Relaxed structures: Fm-3m Al(111) on I4/mcm Ta5Si3(101)

8 cells of Al(111) on 1 of Ta5Si3(101), with [21-3] along [1-1-1]; the film is strained by +2.0% and −0.8% in the plane and −0.3% along its normal. The learned potential PET-MAD placed the film on the substrate, for up to three pairs of terminations. DFT then relaxed up to 6 Å on each side of the interface, with the rest of the substrate held and the rest of the film rigid, and the same atoms of each slab alone.

The interface (Al48Si18Ta30), relaxed in r2SCAN+rVV10:
96
Lattice="7.4702 0 0 0.8638 7.4201 0 0 0 40.32" pbc="T T F"
Ta 7.059 3.433 7.415
Si 3.115 0.545 7.639
Ta 0.523 0.723 7.698
Si 4.634 4.161 7.675
Ta 6.12 6.333 7.886
Si 1.12 5.418 7.971
Ta 2.281 3.018 8.165
Ta 5.231 1.71 8.657
Ta 3.377 5.881 9.216
Si 7.604 2.266 9.765
Ta 6.251 4.518 9.948
Ta 8.067 7.133 9.993
Si 3.9 3.437 10.115
Ta 2.5 1.174 10.291
Si 5.443 6.996 10.495
Ta 1.513 4.243 10.859
Ta 5.408 1.86 11.584
Si 2.331 6.526 11.926
Ta 4.412 4.927 12.201
Si 3.023 2.692 12.337
Ta 7.19 6.402 12.337
Ta 0.642 1.571 12.473
Si 6.758 3.818 12.72
Ta 3.548 0.234 13.128
Ta 1.635 4.381 13.808
Si 5.895 0.797 14.216
Ta 4.541 3.044 14.463
Si 2.154 1.927 14.59
Ta 6.323 5.627 14.615
Ta 1.646 7.109 14.736
Si 3.719 5.5 15.002
Ta 7.251 2.73 15.401
Ta 3.682 0.376 16.052
Si 0.607 5.009 16.474
Ta 2.71 3.415 16.688
Si 1.298 1.178 16.853
Ta 5.456 4.843 16.927
Ta 6.401 0.06 16.956
Si 5.032 2.306 17.263
Ta 2.688 6.151 17.637
Ta 7.394 2.867 18.314
Si 5.054 6.732 18.588
Ta 2.818 1.547 18.992
Si 0.466 0.431 19.098
Si 2.021 4.09 19.227
Ta 4.606 4.061 19.31
Ta 7.375 5.683 19.262
Ta 5.557 1.183 19.695
Al 2.9 6.291 20.493
Al 1.1 1.894 21.222
Al 5.5 5.77 21.402
Al 6.115 3.09 21.467
Al 3.657 0.894 21.625
Al 3.316 3.589 21.574
Al 0.82 4.66 21.637
Al 7.762 7.273 21.62
Al 0.91 0.358 23.729
Al 5.593 1.275 23.737
Al 2.921 2.207 23.829
Al 7.698 3.102 23.762
Al 5.026 4.069 23.786
Al 2.34 5.014 23.794
Al 7.097 5.903 23.831
Al 4.398 6.804 23.789
Al 2.447 0.633 26.055
Al 7.223 1.56 26.055
Al 4.53 2.488 26.055
Al 1.837 3.415 26.055
Al 6.614 4.343 26.055
Al 3.92 5.27 26.055
Al 1.227 6.198 26.055
Al 6.004 7.125 26.055
Al 6.732 0.014 28.346
Al 4.039 0.942 28.346
Al 1.346 1.869 28.346
Al 6.122 2.797 28.346
Al 3.429 3.724 28.346
Al 0.736 4.652 28.346
Al 5.513 5.579 28.346
Al 2.819 6.507 28.346
Al 0.872 0.308 30.632
Al 5.649 1.236 30.632
Al 2.955 2.163 30.632
Al 7.732 3.091 30.632
Al 5.039 4.019 30.632
Al 2.346 4.946 30.632
Al 7.122 5.874 30.632
Al 4.429 6.801 30.632
Al 2.473 0.608 32.943
Al 7.25 1.536 32.943
Al 4.557 2.464 32.943
Al 1.864 3.391 32.943
Al 6.641 4.319 32.943
Al 3.947 5.246 32.943
Al 1.254 6.173 32.943
Al 6.031 7.101 32.943

The strained slab of Fm-3m Al(111) alone (Al48), relaxed in r2SCAN+rVV10:
48
Lattice="7.4702 0 0 0.8638 7.4201 0 0 0 25.6" pbc="T T F"
Al 6.755 0.061 7.068
Al 4.061 0.989 7.069
Al 1.368 1.916 7.069
Al 6.145 2.844 7.069
Al 3.452 3.772 7.069
Al 0.759 4.699 7.069
Al 5.535 5.627 7.069
Al 2.842 6.554 7.069
Al 0.899 0.346 9.359
Al 5.676 1.274 9.359
Al 2.983 2.201 9.359
Al 7.76 3.129 9.359
Al 5.066 4.056 9.359
Al 2.373 4.984 9.359
Al 7.15 5.911 9.359
Al 4.457 6.839 9.359
Al 2.49 0.66 11.654
Al 7.267 1.588 11.654
Al 4.574 2.515 11.654
Al 1.881 3.443 11.654
Al 6.657 4.37 11.654
Al 3.964 5.298 11.654
Al 1.271 6.226 11.654
Al 6.048 7.153 11.654
Al 6.776 0.042 13.945
Al 4.083 0.97 13.945
Al 1.389 1.897 13.945
Al 6.166 2.825 13.945
Al 3.473 3.752 13.945
Al 0.779 4.68 13.945
Al 5.556 5.607 13.945
Al 2.863 6.535 13.945
Al 0.916 0.336 16.231
Al 5.692 1.264 16.231
Al 2.999 2.191 16.231
Al 7.776 3.119 16.231
Al 5.083 4.046 16.231
Al 2.389 4.974 16.231
Al 7.166 5.901 16.231
Al 4.473 6.829 16.231
Al 2.517 0.636 18.542
Al 7.294 1.564 18.542
Al 4.601 2.491 18.542
Al 1.907 3.419 18.542
Al 6.684 4.346 18.542
Al 3.991 5.274 18.542
Al 1.298 6.201 18.542
Al 6.074 7.129 18.542

The interface (Al48Si18Ta30), relaxed in r2SCAN+rVV10:
96
Lattice="7.4702 0 0 0.8638 7.4201 0 0 0 40.32" pbc="T T F"
Si 3.11 0.615 7.314
Ta 0.531 0.591 7.426
Si 4.691 4.133 7.468
Ta 6.028 6.408 7.558
Ta 2.259 3.035 7.83
Si 0.941 5.327 7.823
Ta 5.31 1.692 8.307
Ta 3.329 5.918 8.855
Si 7.621 2.292 9.406
Ta 6.285 4.549 9.633
Ta 8.072 7.168 9.704
Si 3.909 3.458 9.76
Ta 2.515 1.206 9.954
Si 5.426 6.99 10.154
Ta 1.516 4.252 10.512
Ta 5.407 1.86 11.226
Si 2.34 6.531 11.602
Ta 4.409 4.931 11.871
Si 3.028 2.7 12.015
Ta 7.207 6.4 11.995
Ta 0.642 1.571 12.133
Si 6.758 3.818 12.38
Ta 3.548 0.234 12.788
Ta 1.635 4.381 13.468
Si 5.895 0.797 13.876
Ta 4.541 3.044 14.123
Si 2.16 1.923 14.259
Ta 6.327 5.633 14.259
Ta 1.635 7.107 14.395
Si 3.733 5.509 14.646
Ta 7.256 2.718 15.056
Ta 3.693 0.389 15.718
Si 8.04 4.994 16.138
Ta 2.705 3.412 16.331
Si 1.317 1.189 16.534
Ta 6.405 0.057 16.626
Ta 5.442 4.836 16.598
Si 5.017 2.316 16.938
Ta 2.648 6.158 17.18
Ta 7.384 2.905 17.943
Si 5.009 6.684 18.291
Si 0.46 0.5 18.802
Ta 2.836 1.552 18.771
Si 2.001 4.046 18.885
Ta 7.415 5.699 18.905
Ta 4.581 4.039 19.105
Ta 5.567 1.184 19.332
Ta 2.839 6.236 19.886
Al 6.688 3.545 20.793
Al 5.682 6.437 21.001
Al 1.794 2.93 21.36
Al 7.24 0.831 21.472
Al 4.464 2.158 21.521
Al 0.908 5.54 21.628
Al 2.498 0.445 21.77
Al 3.866 4.735 21.781
Al 4.053 0.508 23.844
Al 1.216 1.443 23.836
Al 6.063 2.402 23.769
Al 3.344 3.227 23.848
Al 0.673 4.16 23.838
Al 5.529 5.156 23.765
Al 7.537 6.971 23.791
Al 2.744 6.07 23.863
Al 5.584 0.788 26.08
Al 2.891 1.716 26.08
Al 7.668 2.643 26.08
Al 4.974 3.571 26.08
Al 2.281 4.498 26.08
Al 7.058 5.426 26.08
Al 4.364 6.353 26.08
Al 1.671 7.281 26.08
Al 2.4 0.17 28.37
Al 7.176 1.097 28.37
Al 4.483 2.025 28.37
Al 1.79 2.952 28.37
Al 6.567 3.88 28.37
Al 3.873 4.807 28.37
Al 1.18 5.735 28.37
Al 5.957 6.662 28.37
Al 4.01 0.464 30.657
Al 1.316 1.391 30.657
Al 6.093 2.319 30.657
Al 3.4 3.246 30.657
Al 0.706 4.174 30.657
Al 5.483 5.101 30.657
Al 2.79 6.029 30.657
Al 7.567 6.956 30.657
Al 5.611 0.764 32.968
Al 2.918 1.691 32.968
Al 7.695 2.619 32.968
Al 5.001 3.546 32.968
Al 2.308 4.474 32.968
Al 7.085 5.401 32.968
Al 4.391 6.329 32.968
Al 1.698 7.256 32.968

The interface (Al48Si18Ta30), relaxed in r2SCAN+rVV10:
96
Lattice="7.4702 0 0 0.8638 7.4201 0 0 0 40.32" pbc="T T F"
Ta 3.09 5.782 7.16
Ta 7.129 3.379 7.79
Si 3.166 0.624 7.94
Si 4.707 4.082 8.028
Ta 0.587 0.63 8.152
Ta 6.029 6.355 8.295
Ta 2.315 3.1 8.563
Si 0.985 5.409 8.635
Ta 5.266 1.712 9.104
Ta 3.385 5.875 9.782
Si 7.627 2.286 10.185
Ta 6.245 4.537 10.386
Ta 8.073 7.168 10.493
Si 3.9 3.429 10.556
Ta 2.503 1.197 10.72
Si 5.463 7.029 10.938
Ta 1.501 4.247 11.341
Ta 5.414 1.877 12.039
Si 2.337 6.532 12.411
Ta 4.412 4.927 12.658
Si 3.023 2.692 12.794
Ta 7.19 6.402 12.794
Ta 0.642 1.571 12.93
Si 6.758 3.818 13.177
Ta 3.548 0.234 13.585
Ta 1.635 4.381 14.264
Si 5.895 0.797 14.673
Ta 4.546 3.037 14.92
Si 2.155 1.911 15.044
Ta 6.335 5.628 15.084
Ta 1.64 7.096 15.189
Si 3.721 5.497 15.458
Ta 7.258 2.733 15.865
Ta 3.693 0.36 16.526
Si 0.62 4.999 16.939
Ta 2.703 3.393 17.132
Si 1.295 1.152 17.308
Ta 6.399 0.036 17.42
Ta 5.444 4.845 17.374
Si 5.035 2.283 17.706
Ta 2.723 6.135 18.101
Ta 7.347 2.829 18.739
Si 5.096 6.799 19.111
Ta 2.741 1.511 19.43
Si 0.341 0.403 19.585
Si 1.982 4.079 19.6
Ta 4.56 4.049 19.681
Ta 7.356 5.599 19.679
Al 2.885 6.204 20.986
Al 6.103 2.603 21.518
Al 4.038 0.678 21.699
Al 1.248 1.604 21.76
Al 5.515 5.385 21.834
Al 3.32 3.352 21.866
Al 0.737 4.425 21.946
Al 7.561 7.214 21.867
Al 0.842 0.061 23.998
Al 5.581 1.034 24.017
Al 7.668 2.85 24.033
Al 5.028 3.772 24.044
Al 2.339 4.735 24.038
Al 4.371 6.575 23.984
Al 2.916 1.903 24.068
Al 7.066 5.65 24.121
Al 2.425 0.377 26.313
Al 7.202 1.305 26.313
Al 4.509 2.232 26.313
Al 1.815 3.16 26.313
Al 6.592 4.087 26.313
Al 3.899 5.014 26.313
Al 1.206 5.942 26.313
Al 5.982 6.87 26.313
Al 4.018 0.686 28.603
Al 1.324 1.614 28.603
Al 6.101 2.541 28.603
Al 3.408 3.469 28.603
Al 0.714 4.396 28.603
Al 5.491 5.324 28.603
Al 2.798 6.251 28.603
Al 7.575 7.179 28.603
Al 0.851 0.053 30.889
Al 5.628 0.98 30.889
Al 2.934 1.908 30.889
Al 7.711 2.835 30.889
Al 5.018 3.763 30.889
Al 2.324 4.69 30.889
Al 7.101 5.618 30.889
Al 4.408 6.545 30.889
Al 2.452 0.353 33.2
Al 7.229 1.28 33.2
Al 4.536 2.208 33.2
Al 1.842 3.135 33.2
Al 6.619 4.063 33.2
Al 3.926 4.99 33.2
Al 1.232 5.918 33.2
Al 6.009 6.845 33.2
